Relaxed structures from a DFT study of these cases:
- a Si dangling bond (backed by two Si and one O) with added F near the interface of SiO2 on Si(001) (model 3)
- a Si dangling bond (backed by two Si and one O) near the interface of SiO2 on Si(001) (model 3)

They can include metastable forms and reference structures, such as a clean host or a free molecule. Learned potentials proposed many of the starting structures, and made any amorphous part.

A periodic cell (FH5O69Si133), relaxed in HSE06:
208
Lattice="10.8886 0 0 0 10.8886 0 0.5359 0.1607 30.0152" pbc="T T T"
O 2.823 8.192 0.174
O 8.306 2.711 0.274
Si 4.434 4.089 0.615
Si 1.675 7.091 0.615
Si 3.942 9.316 0.63
Si 1.208 1.274 0.774
Si 7.249 1.558 0.797
Si 7.455 7.385 0.806
Si 9.153 9.096 0.772
Si 9.403 3.794 0.859
Si 2.838 5.393 1.838
Si 2.837 0.048 1.958
Si 8.309 5.526 2.011
Si 0.102 8.196 1.981
Si 5.574 8.215 1.963
Si 5.68 2.77 2.077
Si 8.302 10.841 2.116
Si 10.885 2.631 2.221
Si 4.223 1.39 3.339
Si 1.492 4.088 3.323
Si 4.216 6.757 3.267
Si 1.456 9.579 3.344
Si 6.972 4.166 3.428
Si 9.719 6.793 3.396
Si 6.839 9.568 3.424
Si 9.604 1.264 3.557
Si 2.849 8.158 4.633
Si 2.85 2.74 4.7
Si 0.169 5.433 4.744
Si 5.547 5.475 4.738
Si 8.278 8.17 4.7
Si 5.527 0.045 4.774
Si 8.276 2.742 4.788
Si 0.144 10.848 4.825
Si 1.501 1.378 6.098
Si 6.901 1.394 6.127
Si 4.2 4.098 6.084
Si 9.682 4.079 6.106
Si 1.518 6.822 6.068
Si 6.927 6.826 6.089
Si 4.171 9.517 6.064
Si 9.627 9.498 6.117
Si 8.296 5.444 7.43
Si 2.855 5.464 7.45
Si 11.014 8.146 7.438
Si 5.555 8.188 7.438
Si 2.835 10.884 7.441
Si 0.136 2.717 7.47
Si 5.551 2.752 7.463
Si 8.28 10.901 7.455
Si 4.191 1.374 8.786
Si 9.646 1.363 8.829
Si 1.5 4.086 8.806
Si 6.939 4.097 8.81
Si 4.215 6.823 8.822
Si 9.662 6.787 8.793
Si 1.466 9.526 8.797
Si 6.905 9.552 8.808
Si 8.281 8.154 10.113
Si 2.863 2.73 10.164
Si 8.281 2.733 10.187
Si 11.018 5.428 10.153
Si 5.59 5.458 10.168
Si 2.832 8.187 10.169
Si 5.54 10.934 10.152
Si 11.009 10.877 10.171
Si 1.508 1.355 11.508
Si 6.87 1.399 11.541
Si 4.239 4.089 11.527
Si 9.667 4.091 11.536
Si 1.493 6.775 11.511
Si 6.954 6.817 11.524
Si 9.616 9.496 11.484
Si 4.18 9.59 11.514
Si 11.048 2.71 12.845
Si 10.951 8.092 12.821
Si 5.569 8.223 12.801
Si 8.207 10.841 12.798
Si 2.902 5.452 12.878
Si 8.312 5.455 12.907
Si 2.841 10.927 12.936
Si 5.554 2.776 12.976
Si 9.592 1.315 14.052
Si 1.424 9.44 14.118
Si 1.553 4.056 14.206
Si 4.273 6.893 14.191
Si 6.875 9.523 14.24
Si 6.958 4.164 14.328
Si 9.651 6.794 14.314
Si 4.192 1.411 14.367
Si 10.87 10.752 15.373
Si 8.368 2.678 15.506
Si 2.81 8.177 15.506
Si 11.095 5.393 15.561
Si 5.754 5.762 15.638
Si 8.241 8.186 15.627
Si 3.029 2.974 15.738
Si 5.573 10.902 15.658
O 1.042 0.869 16.111
Si 10.1 3.651 16.749
Si 4.203 4.629 16.845
Si 7.257 1.155 16.901
Si 1.779 6.561 16.867
Si 4.002 9.629 16.877
Si 9.382 9.753 16.879
Si 0.806 2.014 17.229
O 2.32 2.608 17.225
Si 6.9 7.126 17.248
O 3 5.608 17.399
O 8.335 10.909 17.405
H 3.092 10.562 17.595
O 5.004 4.007 18.116
H 9.69 4.046 18.108
O 6.738 2.002 18.195
O 1.051 7.204 18.171
O 9.976 8.988 18.201
Si 5.374 8.537 18.378
O 11.179 1.256 18.56
Si 6.294 3.405 18.863
O 7.54 4.451 18.886
O 9.544 6.441 18.94
Si 10.603 7.677 18.928
Si 7.974 6.011 19.122
O 5.987 9.813 19.23
O 4.773 7.517 19.524
Si 10.912 1.242 20.147
O 5.822 3.122 20.365
O 11.038 8.13 20.417
O 9.327 1.177 20.521
O 4.672 0.78 20.741
O 0.664 2.595 20.713
O 7.717 6.287 20.715
Si 5.656 10.394 20.712
O 0.695 10.769 20.729
O 3.251 2.936 21.041
Si 4.573 7.664 21.13
Si 4.719 2.325 21.226
O 1.601 4.952 21.427
Si 10.934 9.43 21.371
O 7.042 10.876 21.36
O 3.053 7.247 21.476
O 4.92 9.199 21.53
Si 8.596 0.236 21.63
Si 1.784 3.334 21.598
O 9.355 9.698 21.628
O 5.539 6.695 21.977
Si 7.021 6.095 22.171
Si 2.348 6.069 22.326
O 6.964 4.544 22.648
O 5.238 2.483 22.751
O 0.788 9.156 22.768
O 8.749 0.924 23.073
O 1.526 2.824 23.103
O 3.492 5.25 23.122
O 7.753 6.934 23.348
O 1.371 6.704 23.434
Si 6.202 3.469 23.601
H 1.94 3.265 23.849
Si 0.683 8.067 23.951
O 10.045 7.733 24.266
O 7.223 2.546 24.443
Si 8.11 1.196 24.52
O 5.31 4.292 24.669
Si 3.924 5.107 24.66
Si 8.607 7.198 24.695
O 7.211 10.799 24.966
O 2.711 4.257 25.328
O 4.105 6.557 25.329
O 1.377 8.642 25.273
O 9.347 1.442 25.53
O 8.748 5.799 25.515
O 7.968 8.344 25.653
O 5.46 8.822 25.758
Si 6.911 9.537 25.945
H 2.857 10.592 25.901
O 0.8 2.663 26.202
Si 4.57 7.64 26.436
Si 2.163 9.422 26.447
Si 2.075 3.553 26.639
Si 10.188 2.223 26.659
O 9.392 3.602 26.996
Si 9.015 5.184 26.988
O 3.256 8.363 27.051
O 3.23 2.621 27.262
O 5.396 4.127 27.421
O 5.424 6.81 27.546
O 6.973 10.137 27.457
O 1.109 9.929 27.572
O 5.438 1.409 27.717
O 1.667 4.721 27.666
O 10.25 6.017 27.653
O 7.664 5.389 27.847
O 10.366 1.161 27.881
Si 4.654 2.796 27.989
Si 6.077 5.435 28.109
Si 6.186 0.202 28.502
Si 0.601 5.514 28.576
Si 11.036 10.743 28.582
O 9.932 9.732 29.211
O 1.401 6.715 29.302
O 5.115 10.178 29.309
H 7.718 7.296 29.389
O 7.221 0.903 29.517
O 4.532 3.062 29.582
F 2.134 2.535 29.703
O 10.85 4.508 29.652
O 5.8 5.343 29.711
O 0.982 0.316 29.894
